Relaxed crystal structures

BaSrSnO4 (I4mm), relaxed in r2SCAN:
{"group": "I4mm", "cell": {"a": 4.109, "c": 12.984}, "sites": [["Sn", "2a", 0, 0, 0], ["Ba", "2a", 0, 0, 0.351], ["Sr", "2a", 0, 0, 0.6428], ["O", "2a", 0, 0, 0.1578], ["O", "2a", 0, 0, 0.8393], ["O", "4b", 0, 0.5, 0.0048]]}

BaSrZr2N4 (R-3m), relaxed in r2SCAN:
{"group": "R-3m", "cell": {"a": 3.394, "c": 36.657}, "sites": [["Ba", "3a", 0, 0, 0], ["Sr", "3b", 0, 0, 0.5], ["Zr", "6c", 0, 0, 0.2472], ["N", "6c", 0, 0, 0.1184], ["N", "6c", 0, 0, 0.3876]]}

BaSrZrO4 (I4mm), relaxed in r2SCAN:
{"group": "I4mm", "cell": {"a": 4.159, "c": 13.121}, "sites": [["Zr", "2a", 0, 0, 0], ["Ba", "2a", 0, 0, 0.3495], ["Sr", "2a", 0, 0, 0.6437], ["O", "2a", 0, 0, 0.1589], ["O", "2a", 0, 0, 0.8362], ["O", "4b", 0, 0.5, 0.0038]]}

BaSrZr2O3N2 (P4/nmm), relaxed in r2SCAN:
{"group": "P4/nmm", "origin": 2, "cell": {"a": 4.145, "c": 16.706}, "sites": [["Ba", "2c", 0.25, 0.25, 0.0821], ["Sr", "2c", 0.25, 0.25, 0.313], ["Zr", "2c", 0.25, 0.25, 0.5447], ["Zr", "2c", 0.25, 0.25, 0.7949], ["N", "2b", 0.75, 0.25, 0.5], ["N", "2c", 0.25, 0.25, 0.6642], ["O", "2c", 0.25, 0.25, 0.9244], ["O", "4f", 0.75, 0.25, 0.7953]]}

BaSrZr2O3N2 (P4mm), relaxed in r2SCAN:
{"group": "P4mm", "cell": {"a": 4.152, "c": 16.633}, "sites": [["Ba", "1b", 0.5, 0.5, 0.6242], ["Ba", "1b", 0.5, 0.5, 0.87], ["Sr", "1a", 0, 0, 0.0243], ["Sr", "1b", 0.5, 0.5, 0.3873], ["Zr", "1b", 0.5, 0.5, 0.1538], ["Zr", "1a", 0, 0, 0.2432], ["Zr", "1a", 0, 0, 0.4929], ["Zr", "1a", 0, 0, 0.7513], ["N", "1b", 0.5, 0.5, 0.034], ["N", "2c", 0.5, 0, 0.1979], ["N", "1a", 0, 0, 0.3632], ["O", "2c", 0.5, 0, 0.4949], ["O", "1a", 0, 0, 0.6236], ["O", "2c", 0.5, 0, 0.7502], ["O", "1a", 0, 0, 0.8793]]}

BaSrZr2O3N2 (P4/nmm), relaxed in PBEsol:
{"group": "P4/nmm", "origin": 2, "cell": {"a": 4.121, "c": 16.578}, "sites": [["Ba", "2c", 0.25, 0.25, 0.0821], ["Sr", "2c", 0.25, 0.25, 0.3127], ["Zr", "2c", 0.25, 0.25, 0.5445], ["Zr", "2c", 0.25, 0.25, 0.7958], ["N", "2b", 0.75, 0.25, 0.5], ["N", "2c", 0.25, 0.25, 0.6647], ["O", "2c", 0.25, 0.25, 0.9255], ["O", "4f", 0.75, 0.25, 0.796]]}

BaSrSbO3N (Imm2), relaxed in r2SCAN:
{"group": "Imm2", "cell": {"a": 4.028, "b": 4.106, "c": 13.062}, "sites": [["Sb", "2a", 0, 0, 0], ["Ba", "2a", 0, 0, 0.3508], ["Sr", "2a", 0, 0, 0.6405], ["O", "2a", 0, 0, 0.1543], ["O", "2a", 0, 0, 0.8426], ["O", "2b", 0, 0.5, 0.0044], ["N", "2b", 0.5, 0, 0.0051]]}

BaSrSnO4 (C2/m), relaxed in r2SCAN:
{"group": "C2/m", "cell": {"a": 13.65, "b": 4.1, "c": 8.209, "beta": 107.66}, "sites": [["Sn", "2a", 0, 0, 0], ["Sn", "2c", 0, 0, 0.5], ["Ba", "4i", 0.3516, 0, 0.1782], ["Sr", "4i", 0.3551, 0, 0.6732], ["O", "4i", 0.1572, 0, 0.0914], ["O", "4i", 0.1608, 0, 0.5697], ["O", "2b", 0, 0.5, 0], ["O", "2d", 0, 0.5, 0.5], ["O", "4i", 0.9975, 0, 0.2501]]}

BaSrScZr2N5 (Imm2), relaxed in r2SCAN:
{"group": "Imm2", "cell": {"a": 4.31, "b": 3.883, "c": 19.952}, "sites": [["Sc", "2a", 0, 0, 0], ["Zr", "2a", 0, 0, 0.2131], ["Zr", "2a", 0, 0, 0.7902], ["Ba", "2a", 0, 0, 0.6014], ["Sr", "2a", 0, 0, 0.4013], ["N", "2a", 0, 0, 0.1126], ["N", "2a", 0, 0, 0.8905], ["N", "2b", 0.5, 0, 0.9991], ["N", "2b", 0.5, 0, 0.2429], ["N", "2b", 0, 0.5, 0.2606]]}

BaSrSnO4 (P4/nmm), relaxed in r2SCAN:
{"group": "P4/nmm", "origin": 2, "cell": {"a": 4.109, "c": 12.971}, "sites": [["Sn", "2c", 0.25, 0.25, 0.2589], ["Ba", "2c", 0.25, 0.25, 0.8933], ["Sr", "2c", 0.25, 0.25, 0.6011], ["O", "2c", 0.25, 0.25, 0.0982], ["O", "2c", 0.25, 0.25, 0.4165], ["O", "4f", 0.75, 0.25, 0.2598]]}
